Relaxed point defects in Sr5Ga6O14 (P21/c)

Each is one defect in a periodic cell, named by the atoms that it adds and removes. Nearby atoms may have rearranged, and its site needn't be the most stable one. Unless it was free, the lattice is the bulk crystal's, which may come from another functional.

Ge in place of one Ga atom (Ga23GeO56Sr20, charge +1), relaxed in HSE06:
100
Lattice="8.1558 -8.1909 -0.0025 -8.1558 -8.1909 0.0025 -7.7157 0 -10.8826" pbc="T T T"
Sr -4.369 -10.259 -10.863
Sr -9.048 -11.553 -10.553
Sr -9.02 -3.325 -10.574
O -8.61 -14.094 -9.857
O -8.603 -5.899 -9.856
O -2.965 -11.827 -9.564
O -11.139 -11.77 -9.538
O -3.067 -8.281 -9.429
O -5.011 -6.043 -9.367
O -5.002 -14.283 -9.328
O -5.916 -8.861 -9.253
O -11.274 -8.226 -9.349
O -14.031 -8.814 -9.206
O -6.423 -11.66 -9.126
O -8.618 -9.67 -9.132
O -0.415 -9.658 -9.121
O -6.4 -3.432 -9.117
Ge -12.806 -7.69 -8.593
Ga -4.644 -7.708 -8.584
Ga -6.957 -10.059 -8.297
Ga -6.959 -1.882 -8.262
Ga -9.985 -8.904 -8.169
Ga -1.845 -8.887 -8.209
Ga -5.636 -12.973 -8.098
Ga -0.524 -5.964 -8.052
Ga -5.612 -4.8 -8.123
Ga -8.663 -5.96 -8.049
Ga -2.812 -11.802 -7.77
Ga -2.837 -3.598 -7.748
O -7.025 -13.785 -7.209
O -1.037 -7.551 -7.21
O -9.205 -7.544 -7.204
O -7.02 -5.58 -7.211
O -9.706 -4.76 -7.088
O -1.555 -4.747 -7.101
O -10.646 -10.122 -6.953
O -2.45 -10.144 -6.983
O -4.541 -15.835 -6.867
O -4.382 -12.385 -6.917
O -4.398 -4.185 -6.9
O -4.498 -7.717 -6.791
O -7.026 -10.001 -6.493
O 1.171 -9.97 -6.469
Sr -6.592 -7.452 -5.774
Sr 1.503 -7.438 -5.728
Sr -3.101 -6.166 -5.48
Sr -3.081 -14.319 -5.447
Sr -7.937 -12.276 -5.448
Sr -4.599 -10.23 -5.426
Sr -7.926 -4.116 -5.431
Sr -4.606 -2.088 -5.359
Sr -1.121 -8.954 -5.126
Sr -9.238 -8.916 -5.086
O -8.842 -6.372 -4.41
O -0.672 -6.403 -4.417
O -3.207 -8.699 -4.103
O -3.21 -0.468 -4.125
O -3.302 -12.215 -3.966
O -3.314 -4.023 -3.973
O -5.238 -6.266 -3.918
O 2.909 -6.243 -3.93
O -6.143 -11.612 -3.8
O 2.005 -11.645 -3.785
O -0.675 -10.803 -3.686
O -6.707 -8.822 -3.666
O 1.512 -8.842 -3.672
O -0.687 -2.623 -3.686
Ga -4.887 -12.774 -3.13
Ga -4.88 -4.611 -3.126
Ga -2.074 -11.585 -2.763
Ga -7.202 -10.425 -2.841
Ga 0.967 -10.424 -2.844
Ga -2.087 -3.401 -2.764
Ga -5.856 -7.502 -2.676
Ga 2.312 -7.489 -2.684
Ga -0.735 -14.506 -2.607
Ga -0.744 -6.332 -2.61
Ga -3.06 -8.692 -2.312
Ga 5.098 -8.678 -2.33
O -1.253 -12.92 -1.766
O -7.25 -6.701 -1.758
O 0.9 -6.712 -1.774
O -1.292 -4.751 -1.765
O -1.783 -15.718 -1.666
O -1.789 -7.536 -1.651
O -2.685 -10.349 -1.516
O -4.635 -8.133 -1.459
O 3.537 -8.1 -1.47
O -2.687 -2.145 -1.533
O -4.737 -4.593 -1.332
O 3.401 -4.568 -1.335
O 0.909 -10.49 -1.036
O 0.891 -2.3 -1.033
Sr 1.298 -12.999 -0.364
Sr 1.301 -4.877 -0.308
Sr -4.837 -10.349 -0.053
Sr -3.267 -6.082 -0.087
Sr -0.025 -16.374 -0.033
Sr 0.023 -8.221 -0.03
Sr 4.822 -6.137 -0.047

Ge in place of one Ga atom (Ga23GeO56Sr20, charge -1), relaxed in HSE06:
100
Lattice="8.1558 -8.1909 -0.0025 -8.1558 -8.1909 0.0025 -7.7157 0 -10.8826" pbc="T T T"
Sr -4.398 -10.282 -10.796
Sr -7.931 -8.205 -10.772
Sr -15.754 -8.122 -10.812
Sr -9.257 -11.272 -10.686
Sr -9.015 -3.315 -10.565
O -10.325 -8.827 -10.259
O -8.63 -5.836 -9.871
O -8.596 -14.041 -9.835
O -11.226 -11.89 -9.546
O -2.918 -11.793 -9.517
O -3.078 -8.274 -9.422
O -5.021 -6.028 -9.374
O -5.058 -14.379 -9.272
O -5.959 -8.816 -9.226
O -6.084 -11.623 -9.103
O -0.407 -9.614 -9.122
O -6.494 -3.464 -9.094
O -5.789 -0.675 -9.097
O -8.506 -10.026 -8.864
Ga -4.661 -7.686 -8.596
Ga -10.039 -8.944 -8.447
Ge -12.557 -7.782 -8.436
Ga -6.825 -10.143 -8.232
Ga -1.841 -8.864 -8.211
Ga -6.948 -1.869 -8.241
Ga -5.552 -13.054 -8.077
Ga -8.671 -5.967 -8.063
Ga -5.627 -4.798 -8.125
Ga -0.537 -5.886 -8.035
Ga -2.869 -3.579 -7.761
Ga -2.783 -11.812 -7.729
O -9.181 -7.618 -7.387
O -7.056 -13.665 -7.185
O -1.031 -7.514 -7.214
O -7.018 -5.628 -7.217
O -10.758 -10.062 -7.063
O -1.606 -4.725 -7.055
O -2.442 -10.127 -6.973
O -9.675 -4.775 -7.048
O -4.321 -12.445 -6.861
O -4.446 -4.151 -6.887
O -4.474 -7.673 -6.806
O -4.712 -15.812 -6.68
O -6.859 -10.032 -6.412
O 1.084 -10.018 -6.44
Sr -6.571 -7.513 -5.803
Sr 1.377 -7.373 -5.716
Sr -3.111 -6.145 -5.452
Sr -3.158 -14.345 -5.427
Sr -7.932 -12.22 -5.429
Sr -4.575 -10.268 -5.384
Sr -7.853 -4.165 -5.421
Sr -4.665 -1.981 -5.398
Sr -9.32 -8.925 -5.265
Sr -1.131 -8.977 -5.137
O -8.881 -6.417 -4.408
O -0.646 -6.337 -4.426
O -3.222 -8.616 -4.156
O -3.187 -0.472 -4.101
O -3.367 -12.264 -4.023
O -5.287 -6.191 -3.94
O 2.836 -6.25 -3.88
O -3.295 -4.031 -3.928
O -6.175 -11.595 -3.748
O 2.032 -11.583 -3.747
O -0.689 -10.856 -3.731
O -6.667 -8.782 -3.673
O 1.438 -8.825 -3.654
O -0.696 -2.511 -3.71
Ga -4.929 -12.784 -3.108
Ga -4.876 -4.571 -3.074
Ga -2.113 -11.64 -2.853
Ga 0.921 -10.414 -2.829
Ga -7.213 -10.348 -2.829
Ga -2.044 -3.369 -2.771
Ga -5.885 -7.426 -2.689
Ga -0.77 -14.542 -2.597
Ga 2.273 -7.512 -2.631
Ga -0.706 -6.295 -2.617
Ga 5.118 -8.693 -2.302
Ga -3.095 -8.643 -2.349
O -1.343 -12.943 -1.789
O -1.836 -7.452 -1.757
O -7.272 -6.643 -1.752
O -1.116 -4.657 -1.811
O -2.834 -10.377 -1.736
O 0.867 -6.77 -1.691
O 6.4 -7.569 -1.604
O -4.664 -8.07 -1.491
O 3.54 -8.128 -1.468
O -2.712 -2.175 -1.521
O -4.787 -4.636 -1.279
O 3.4 -4.598 -1.326
O 0.8 -10.498 -1.026
O 0.909 -2.197 -1.021
Sr 1.2 -12.953 -0.272
Sr 1.3 -4.864 -0.307
Sr -4.793 -10.231 -0.01
Sr -3.353 -6.258 -0.008
Sr 4.856 -6.092 -0.012

Ge in place of one Ga atom (Ga23GeO56Sr20, atomic moments summing to 0.7 μB), relaxed in HSE06:
100
Lattice="8.1558 -8.1909 -0.0025 -8.1558 -8.1909 0.0025 -7.7157 0 -10.8826" pbc="T T T"
Sr -4.374 -10.25 -10.873
Sr -7.591 -16.253 -10.812
Sr -12.539 -10.259 -10.837
Sr -8.999 -3.301 -10.583
Sr -9.05 -11.557 -10.543
O -8.607 -5.889 -9.854
O -8.661 -14.075 -9.841
O -5.241 -14.271 -9.57
O -2.956 -11.817 -9.58
O -11.141 -11.794 -9.519
O -11.279 -8.349 -9.374
O -3.079 -8.288 -9.423
O -5.021 -6.039 -9.359
O -6.474 -11.649 -9.161
O -5.916 -8.854 -9.25
O -8.608 -9.675 -9.138
O -0.392 -9.623 -9.14
O -13.985 -8.786 -9.095
O -6.394 -3.412 -9.114
Ga -4.649 -7.704 -8.578
Ge -12.733 -7.596 -8.458
Ga -6.959 -10.067 -8.304
Ga -5.66 -13.026 -8.217
Ga -9.988 -8.923 -8.177
Ga -1.837 -8.9 -8.224
Ga -6.939 -1.849 -8.239
Ga -5.623 -4.786 -8.121
Ga -8.688 -5.962 -8.05
Ga -0.53 -5.967 -8.038
Ga -2.846 -11.826 -7.782
Ga -2.827 -3.61 -7.729
O -7.028 -13.792 -7.216
O -9.188 -7.562 -7.21
O -1.051 -7.561 -7.208
O -7.038 -5.567 -7.214
O -9.738 -4.774 -7.081
O -1.565 -4.772 -7.07
O -4.445 -12.384 -6.986
O -2.466 -10.158 -7.005
O -10.563 -10.163 -6.927
O -4.405 -4.18 -6.895
O -4.505 -7.713 -6.785
O -4.556 -16.173 -6.682
O -7.013 -10.001 -6.497
O 1.068 -10.021 -6.445
Sr -6.611 -7.45 -5.787
Sr 1.474 -7.461 -5.741
Sr -3.117 -14.385 -5.484
Sr -7.915 -12.271 -5.456
Sr -3.095 -6.167 -5.471
Sr 0.2 -12.3 -5.438
Sr -4.615 -10.237 -5.44
Sr -4.603 -2.033 -5.387
Sr -1.138 -8.965 -5.139
Sr -9.226 -8.933 -5.094
O -8.87 -6.396 -4.411
O -0.681 -6.411 -4.409
O -3.218 -8.707 -4.102
O -3.167 -0.475 -4.084
O -3.295 -12.222 -3.987
O -3.291 -4.018 -3.985
O -5.226 -6.251 -3.942
O 2.908 -6.244 -3.941
O -6.133 -11.612 -3.795
O 1.994 -11.641 -3.794
O -0.686 -10.794 -3.682
O -6.677 -8.823 -3.689
O 1.522 -8.829 -3.68
O -0.661 -2.618 -3.674
Ga -4.868 -4.591 -3.155
Ga -4.874 -12.779 -3.139
Ga 0.965 -10.404 -2.862
Ga -2.084 -11.589 -2.762
Ga -7.176 -10.409 -2.83
Ga -2.071 -3.401 -2.766
Ga -5.844 -7.492 -2.702
Ga 2.325 -7.486 -2.684
Ga -0.746 -14.527 -2.607
Ga -0.737 -6.329 -2.602
Ga -3.059 -8.691 -2.309
Ga 5.137 -8.68 -2.294
O -1.257 -12.926 -1.775
O -7.237 -6.678 -1.8
O 0.913 -6.71 -1.766
O -1.244 -4.732 -1.771
O -1.741 -15.737 -1.61
O -1.798 -7.523 -1.648
O -2.694 -10.35 -1.516
O -4.634 -8.111 -1.471
O 3.556 -8.09 -1.47
O -2.687 -2.162 -1.525
O -4.716 -4.562 -1.364
O 3.431 -4.604 -1.348
O 0.913 -10.441 -1.056
O 0.94 -2.265 -1.023
Sr 1.286 -12.933 -0.453
Sr 1.33 -4.839 -0.327
Sr 0.002 -8.196 -0.013
Sr -3.338 -6.088 -0.038
Sr 4.84 -6.145 -0.029

Sn in place of one Ga atom (Ga23O56SnSr20, charge +1), loosely relaxed in r2SCAN:
100
Lattice="8.1558 -8.1909 -0.0025 -8.1558 -8.1909 0.0025 -7.7157 0 -10.8826" pbc="T T T"
Sr -15.822 -8.165 -10.854
Sr -2.826 -6.193 -10.867
Sr -4.397 -10.312 -10.786
Sr -7.751 -8.2 -10.834
Sr -12.565 -10.102 -10.72
Sr -9.06 -11.542 -10.56
Sr -9.002 -3.378 -10.515
O -8.611 -14.071 -9.871
O -8.582 -5.902 -9.863
O -11.2 -11.829 -9.585
O -2.967 -11.851 -9.538
O -5.024 -14.219 -9.374
O -11.239 -8.263 -9.421
O -3.085 -8.273 -9.411
O -5.019 -6.039 -9.399
O -5.95 -8.85 -9.214
O -5.944 -0.633 -9.175
O -6.424 -11.625 -9.124
O -8.647 -9.703 -9.093
O -0.456 -9.675 -9.129
O -6.44 -3.45 -9.147
Ga -12.802 -7.665 -8.552
Ga -4.67 -7.696 -8.57
Ga -6.991 -10.065 -8.255
Ga -6.985 -1.889 -8.264
Ga -10.032 -8.885 -8.172
Ga -1.849 -8.883 -8.202
Ga -5.616 -12.966 -8.122
Ga -0.516 -5.94 -8.058
Ga -5.623 -4.794 -8.142
Ga -8.661 -5.952 -8.048
Ga -2.855 -3.598 -7.773
Ga -2.823 -11.78 -7.74
O -7.03 -13.749 -7.218
O -9.224 -7.53 -7.186
O -1.007 -7.546 -7.217
O -7.021 -5.568 -7.206
O -9.686 -4.729 -7.088
O -1.57 -4.741 -7.104
O -2.473 -10.114 -6.951
O -4.397 -12.358 -6.888
O -10.648 -10.138 -6.943
O -4.418 -4.172 -6.903
O -4.483 -15.947 -6.765
O -4.522 -7.714 -6.768
O 1.105 -10.033 -6.454
O -7.069 -9.987 -6.442
Sr 1.478 -7.518 -5.906
Sr -6.651 -7.429 -5.766
Sr -3.05 -14.357 -5.576
Sr -4.621 -10.143 -5.483
Sr -3.139 -6.125 -5.481
Sr 0.247 -12.272 -5.415
Sr 0.24 -4.122 -5.417
Sr -4.605 -2.004 -5.398
Sr -9.274 -8.944 -5.084
Sr -1.158 -8.919 -5.111
O -8.846 -6.391 -4.412
O -0.723 -6.413 -4.412
O 2.815 -6.136 -4.305
O -3.232 -12.183 -4.06
O -3.258 -8.658 -4.097
O 4.902 -8.586 -4.024
O -3.281 -4.004 -3.969
O -5.265 -6.201 -3.939
O 2.031 -11.568 -3.78
O -6.089 -11.531 -3.794
O -6.718 -8.775 -3.666
O 1.591 -8.778 -3.687
O -0.659 -10.737 -3.645
O -0.658 -2.612 -3.643
Ga -4.832 -12.758 -3.366
Ga -4.87 -4.555 -3.119
Ga -2.06 -11.566 -2.776
Ga -7.17 -10.369 -2.816
Ga 1.001 -10.351 -2.82
Ga -5.867 -7.44 -2.686
Sn 2.509 -7.27 -2.666
Ga -2.048 -3.44 -2.732
Ga -0.756 -14.515 -2.602
Ga -0.821 -6.38 -2.601
Ga -3.135 -8.715 -2.298
Ga 5.197 -8.767 -2.245
O -1.32 -12.932 -1.761
O -7.263 -6.663 -1.753
O 0.817 -6.758 -1.739
O 3.287 -5.408 -1.732
O -1.234 -4.775 -1.735
O -1.742 -15.745 -1.598
O -1.839 -7.587 -1.62
O -2.852 -10.421 -1.53
O -2.618 -2.213 -1.452
O 3.605 -8.264 -1.352
O -4.68 -8.081 -1.433
O -4.729 -4.549 -1.319
O 0.877 -10.46 -1.011
O 1.016 -2.332 -1.009
Sr 1.304 -13.002 -0.331
Sr 1.331 -4.848 -0.349
Sr -3.335 -6.106 -0.024

Sn in place of one Ga atom (Ga23O56SnSr20, charge -1), loosely relaxed in r2SCAN:
100
Lattice="8.1558 -8.1909 -0.0025 -8.1558 -8.1909 0.0025 -7.7157 0 -10.8826" pbc="T T T"
Sr -4.39 -10.287 -10.873
Sr -12.577 -10.205 -10.83
Sr -9.042 -11.53 -10.535
Sr -9.069 -3.381 -10.506
O -8.635 -14.078 -9.874
O -8.605 -5.936 -9.857
O -11.175 -11.767 -9.553
O -3.049 -11.816 -9.529
O -3.045 -8.286 -9.451
O -5.015 -14.217 -9.37
O -11.234 -8.277 -9.4
O -4.99 -6.023 -9.38
O -5.918 -8.835 -9.268
O -5.959 -0.622 -9.234
O -6.459 -11.64 -9.109
O -8.616 -9.652 -9.113
O -0.482 -9.711 -9.054
O -6.38 -3.43 -9.084
Ga -12.819 -7.685 -8.569
Ga -4.62 -7.695 -8.62
Ga -6.961 -10.032 -8.293
Ga -6.968 -1.854 -8.256
Ga -10.015 -8.888 -8.156
Ga -1.882 -8.905 -8.162
Ga -5.629 -12.982 -8.113
Ga -0.525 -5.998 -8.068
Ga -5.594 -4.787 -8.116
Ga -8.665 -5.976 -8.044
Ga -2.855 -3.598 -7.756
Ga -2.828 -11.809 -7.743
O -7.052 -13.764 -7.217
O -1.036 -7.567 -7.184
O -9.194 -7.545 -7.162
O -7.018 -5.563 -7.222
O -9.687 -4.751 -7.093
O -1.627 -4.819 -7.148
O -4.382 -12.42 -6.895
O -10.555 -10.168 -6.914
O -2.479 -10.155 -6.919
O -4.404 -4.17 -6.86
O -4.497 -15.938 -6.772
O -4.428 -7.708 -6.825
O -7.004 -9.94 -6.486
O 1.141 -9.971 -6.44
Sr -6.538 -7.431 -5.856
Sr 1.555 -7.39 -5.732
Sr -3.056 -14.386 -5.484
Sr -3.087 -6.158 -5.465
Sr 0.074 -4.024 -5.526
Sr -4.587 -10.299 -5.431
Sr -7.899 -4.093 -5.425
Sr -4.564 -1.991 -5.416
Sr -1.074 -8.933 -5.081
Sr -9.114 -8.899 -5.001
O -0.694 -6.378 -4.428
O -8.848 -6.305 -4.405
O -6.145 -11.962 -4.208
O -3.223 -8.675 -4.127
O -3.125 -0.53 -4.103
O -3.263 -12.23 -4.001
O -5.209 -6.156 -3.956
O -3.209 -3.962 -3.97
O 3.049 -6.406 -3.935
O 2.063 -11.561 -3.791
O -6.805 -8.606 -3.789
O -0.678 -10.82 -3.663
O 1.422 -8.808 -3.653
O -0.501 -2.611 -3.581
Ga -4.873 -12.865 -3.237
Ga -4.8 -4.517 -3.127
Ga 0.959 -10.416 -2.819
Ga -2.104 -11.579 -2.741
Sn -6.708 -10.443 -2.681
Ga 2.301 -7.501 -2.652
Ga -5.868 -7.398 -2.723
Ga -1.968 -3.342 -2.73
Ga -0.752 -14.48 -2.593
Ga -0.754 -6.317 -2.612
Ga -3.111 -8.684 -2.321
Ga 5.088 -8.695 -2.304
O 0.895 -6.687 -1.764
O -1.831 -15.678 -1.659
O -1.277 -12.903 -1.721
O -1.785 -7.558 -1.677
O -7.276 -6.688 -1.737
O -1.325 -4.776 -1.724
O -2.703 -10.326 -1.489
O -4.629 -7.967 -1.466
O -2.689 -2.149 -1.487
O 3.505 -8.165 -1.434
O 3.387 -4.706 -1.424
O -4.745 -4.53 -1.321
O 0.886 -10.492 -1.004
O 0.551 -2.33 -0.756
Sr 1.304 -13.044 -0.309
Sr 1.308 -4.829 -0.3
Sr -3.328 -6.115 -0.064
Sr 4.828 -6.12 -0.069
Sr -0.022 -8.204 -0.033
Sr 8.062 -8.235 -0.003

Sn in place of one Ga atom (Ga23O56SnSr20, atomic moments summing to 0.7 μB), loosely relaxed in r2SCAN:
100
Lattice="8.1558 -8.1909 -0.0025 -8.1558 -8.1909 0.0025 -7.7157 0 -10.8826" pbc="T T T"
Sr -4.392 -10.257 -10.854
Sr -12.566 -10.233 -10.826
Sr 0.404 -8.134 -10.814
Sr -9.045 -11.567 -10.526
Sr -9.058 -3.351 -10.515
O -8.651 -14.079 -9.862
O -8.619 -5.928 -9.869
O -3.035 -11.835 -9.552
O -11.178 -11.787 -9.544
O -5.056 -14.239 -9.387
O -11.245 -8.274 -9.411
O -3.084 -8.292 -9.449
O -4.999 -6.024 -9.367
O -5.952 -8.83 -9.269
O -5.935 -0.665 -9.209
O -6.464 -11.64 -9.128
O -8.639 -9.681 -9.118
O -0.48 -9.675 -9.081
O -6.459 -3.462 -9.085
Ga -12.823 -7.692 -8.561
Ga -4.654 -7.7 -8.604
Ga -6.981 -10.041 -8.297
Ga -6.987 -1.87 -8.252
Ga -10.028 -8.894 -8.175
Ga -1.896 -8.9 -8.181
Ga -5.65 -12.99 -8.134
Ga -8.674 -5.975 -8.056
Ga -0.55 -5.984 -8.054
Ga -5.618 -4.791 -8.108
Ga -2.845 -11.818 -7.759
Ga -2.867 -3.593 -7.746
O -7.064 -13.767 -7.216
O -9.196 -7.553 -7.188
O -1.084 -7.553 -7.187
O -7.032 -5.584 -7.216
O -9.711 -4.764 -7.097
O -1.62 -4.789 -7.119
O -4.413 -12.404 -6.908
O -2.48 -10.162 -6.944
O -10.599 -10.148 -6.919
O -4.423 -4.165 -6.865
O -4.503 -15.91 -6.765
O -4.48 -7.747 -6.806
O -7.036 -9.969 -6.484
O 1.109 -9.976 -6.439
Sr -6.597 -7.446 -5.835
Sr 1.544 -7.4 -5.742
Sr -3.083 -14.358 -5.49
Sr -8.046 -12.235 -5.53
Sr -4.579 -10.234 -5.476
Sr -3.092 -6.191 -5.484
Sr -7.917 -4.105 -5.436
Sr -4.606 -1.995 -5.409
Sr -9.213 -8.898 -5.071
Sr -1.072 -8.947 -5.11
O -8.844 -6.365 -4.411
O -0.665 -6.38 -4.435
O -6.119 -11.806 -4.086
O -3.208 -8.683 -4.123
O -3.174 -0.512 -4.091
O -3.263 -12.213 -3.992
O -5.223 -6.205 -3.974
O -3.231 -4.011 -3.991
O 2.995 -6.329 -3.928
O 2.046 -11.603 -3.809
O -6.704 -8.712 -3.761
O -0.663 -10.811 -3.673
O 1.491 -8.832 -3.681
O -0.602 -2.591 -3.63
Ga -4.849 -12.828 -3.192
Ga -4.824 -4.56 -3.155
Ga 0.982 -10.423 -2.839
Ga -2.078 -11.567 -2.746
Sn -6.928 -10.464 -2.713
Ga 2.318 -7.509 -2.666
Ga -5.847 -7.415 -2.71
Ga -2.039 -3.378 -2.74
Ga -0.753 -14.5 -2.599
Ga -0.731 -6.311 -2.621
Ga -3.085 -8.677 -2.32
Ga 5.102 -8.692 -2.295
O -7.261 -6.692 -1.759
O 0.901 -6.73 -1.762
O -1.198 -4.716 -1.755
O -1.277 -12.917 -1.74
O -1.823 -7.49 -1.675
O -1.796 -15.707 -1.636
O -2.671 -10.317 -1.49
O -4.653 -8.073 -1.47
O -2.7 -2.163 -1.495
O 3.53 -8.119 -1.43
O -4.715 -4.579 -1.352
O 3.367 -4.583 -1.384
O 0.91 -10.491 -1.025
O 0.666 -2.266 -0.752
Sr 1.324 -13.006 -0.353
Sr 1.287 -4.888 -0.271
Sr 4.809 -6.12 -0.059
Sr -0.063 -8.237 -0.046
Sr -3.34 -6.124 -0.024

Sn in place of one Ga atom (Ga23O56SnSr20, charge +1), loosely relaxed in HSE06:
100
Lattice="8.1558 -8.1909 -0.0025 -8.1558 -8.1909 0.0025 -7.7157 0 -10.8826" pbc="T T T"
Sr -7.675 -16.354 -10.857
Sr -2.827 -6.2 -10.865
Sr -4.395 -10.306 -10.798
Sr -7.754 -8.195 -10.834
Sr -12.559 -10.095 -10.731
Sr -9.066 -11.536 -10.567
Sr -9.013 -3.373 -10.53
O -8.622 -14.069 -9.855
O -8.587 -5.896 -9.849
O -11.188 -11.813 -9.581
O -2.959 -11.827 -9.536
O -5.025 -14.22 -9.353
O -11.246 -8.261 -9.408
O -3.089 -8.264 -9.396
O -5.022 -6.036 -9.377
O -5.947 -8.843 -9.217
O -5.942 -0.636 -9.183
O -6.423 -11.623 -9.112
O -8.643 -9.693 -9.103
O -0.453 -9.674 -9.133
O -6.434 -3.452 -9.134
Ga -4.673 -7.694 -8.563
Ga -12.809 -7.671 -8.549
Ga -6.99 -10.055 -8.267
Ga -6.982 -1.887 -8.273
Ga -10.027 -8.883 -8.182
Ga -1.845 -8.883 -8.208
Ga -5.623 -12.966 -8.116
Ga -5.629 -4.794 -8.129
Ga -8.662 -5.949 -8.041
Ga -0.518 -5.938 -8.049
Ga -2.848 -3.599 -7.775
Ga -2.819 -11.782 -7.744
O -7.032 -13.753 -7.213
O -9.228 -7.53 -7.197
O -1.007 -7.548 -7.227
O -7.026 -5.567 -7.198
O -9.693 -4.734 -7.088
O -1.57 -4.741 -7.104
O -10.645 -10.136 -6.963
O -2.468 -10.115 -6.967
O -4.394 -12.353 -6.905
O -4.41 -4.168 -6.916
O -4.494 -15.937 -6.769
O -4.534 -7.698 -6.768
O -7.059 -9.983 -6.46
O 1.114 -10.027 -6.47
Sr 1.487 -7.517 -5.892
Sr -6.644 -7.423 -5.751
Sr -3.056 -14.36 -5.565
Sr -4.617 -10.145 -5.486
Sr -3.141 -6.124 -5.474
Sr 0.241 -12.266 -5.422
Sr 0.243 -4.124 -5.423
Sr -4.601 -2.007 -5.402
Sr -9.275 -8.948 -5.098
Sr -1.16 -8.917 -5.116
O -8.847 -6.393 -4.398
O -0.73 -6.415 -4.396
O 2.816 -6.164 -4.264
O -3.245 -8.676 -4.093
O -3.241 -12.199 -4.03
O -3.293 -4.005 -3.957
O -3.237 -0.418 -4.027
O -5.264 -6.207 -3.916
O 2.027 -11.572 -3.781
O -6.091 -11.546 -3.797
O -0.656 -10.737 -3.655
O -6.716 -8.78 -3.651
O 1.593 -8.773 -3.662
O -0.653 -2.618 -3.656
Ga -4.842 -12.768 -3.358
Ga -4.879 -4.555 -3.116
Ga -2.052 -11.567 -2.782
Ga -7.167 -10.381 -2.828
Ga 1 -10.357 -2.825
Ga -5.873 -7.444 -2.675
Ga -2.045 -3.439 -2.747
Ga -0.754 -14.513 -2.595
Sn 2.488 -7.277 -2.646
Ga -0.821 -6.378 -2.594
Ga 5.2 -8.762 -2.255
Ga -3.124 -8.711 -2.301
O -1.312 -12.926 -1.77
O 0.817 -6.756 -1.734
O -7.265 -6.664 -1.745
O 3.272 -5.422 -1.734
O -1.253 -4.776 -1.749
O -1.745 -15.743 -1.605
O -1.835 -7.585 -1.623
O -2.832 -10.414 -1.545
O -2.612 -2.208 -1.481
O 3.605 -8.254 -1.38
O -4.67 -8.085 -1.449
O -4.742 -4.56 -1.323
O 0.884 -10.455 -1.024
O 1.026 -2.344 -1.028
Sr 1.31 -13.002 -0.319
Sr 1.338 -4.848 -0.336
Sr -3.339 -6.101 -0.019

Sn in place of one Ga atom (Ga23O56SnSr20, charge -1), loosely relaxed in HSE06:
100
Lattice="8.1558 -8.1909 -0.0025 -8.1558 -8.1909 0.0025 -7.7157 0 -10.8826" pbc="T T T"
Sr -7.705 -16.347 -10.852
Sr -4.402 -10.389 -10.784
Sr -9.093 -11.535 -10.582
Sr -8.968 -3.353 -10.577
O -8.675 -14.056 -9.865
O -8.578 -5.919 -9.847
O -2.892 -11.87 -9.558
O -11.162 -11.792 -9.531
O -5.003 -14.248 -9.385
O -11.201 -8.25 -9.413
O -3.033 -8.241 -9.366
O -5.018 -6.054 -9.378
O -5.905 -8.863 -9.22
O -5.898 -0.673 -9.229
O -6.381 -11.63 -9.149
O -8.595 -9.712 -9.123
O -0.426 -9.681 -9.127
O -6.413 -3.473 -9.15
Ga -12.781 -7.708 -8.572
Ga -4.631 -7.706 -8.574
Ga -6.951 -10.075 -8.278
Ga -6.94 -1.898 -8.295
Ga -5.598 -12.989 -8.157
Ga -9.982 -8.897 -8.206
Ga -1.802 -8.88 -8.191
Ga -0.542 -5.918 -8.057
Ga -5.607 -4.803 -8.134
Ga -8.646 -5.981 -8.044
Ga -2.769 -11.802 -7.772
Ga -2.817 -3.593 -7.737
O -7.029 -13.76 -7.304
O -9.109 -7.591 -7.219
O -0.979 -7.541 -7.212
O -7.013 -5.561 -7.197
O -9.712 -4.801 -7.077
O -1.541 -4.729 -7.057
O -4.372 -12.321 -6.977
O -10.646 -10.11 -6.971
O -2.397 -10.148 -6.971
O -4.394 -4.185 -6.91
O -4.505 -15.895 -6.776
O -4.51 -7.702 -6.775
O -6.97 -10.003 -6.477
O 1.133 -10.049 -6.497
Sr 1.481 -7.441 -5.872
Sr -6.643 -7.468 -5.796
Sr -3.21 -14.246 -5.483
Sr -4.542 -10.176 -5.494
Sr -3.095 -6.142 -5.453
Sr 0.21 -12.309 -5.412
Sr -4.627 -2.038 -5.402
Sr -7.657 -12.369 -5.336
Sr -9.285 -8.958 -5.084
Sr -1.083 -8.928 -5.088
O -5.733 -13.792 -4.523
O -0.756 -6.456 -4.401
O -8.947 -6.347 -4.403
O -3.203 -8.658 -4.116
O -3.295 -12.176 -4.018
O -3.191 -0.674 -3.99
O -5.292 -6.227 -3.932
O -3.305 -4.064 -3.948
O 2.011 -11.614 -3.783
O -5.982 -11.195 -3.725
O -0.685 -10.803 -3.666
O 1.483 -8.817 -3.724
O -0.64 -2.686 -3.704
O -6.958 -8.64 -3.631
Ga -4.959 -12.645 -3.251
Ga -4.888 -4.587 -3.115
Ga -2.107 -11.586 -2.77
Ga 0.972 -10.383 -2.847
Ga -7.25 -10.281 -2.798
Sn 2.637 -7.332 -2.787
Ga -2.031 -3.463 -2.779
Ga -5.933 -7.429 -2.677
Ga -0.813 -14.533 -2.6
Ga -0.731 -6.396 -2.598
Ga -3.099 -8.684 -2.32
Ga 5.116 -8.819 -2.187
O -1.354 -12.945 -1.757
O 0.908 -6.766 -1.762
O -1.216 -4.792 -1.77
O -7.312 -6.639 -1.734
O -1.809 -7.567 -1.626
O 6.364 -7.577 -1.616
O -2.728 -10.343 -1.531
O -4.698 -8.126 -1.511
O -2.587 -2.281 -1.469
O 3.35 -4.533 -1.428
O -4.77 -4.616 -1.32
O 3.566 -8.423 -1.22
O 0.859 -10.515 -1.043
O 0.841 -2.229 -0.996
Sr 1.301 -4.881 -0.354
Sr 1.268 -13.001 -0.335
Sr 4.808 -6.15 -0.082
Sr -4.867 -10.29 -0.013
Sr 0.052 -8.242 -0.02
Sr -3.298 -6.113 -0.02
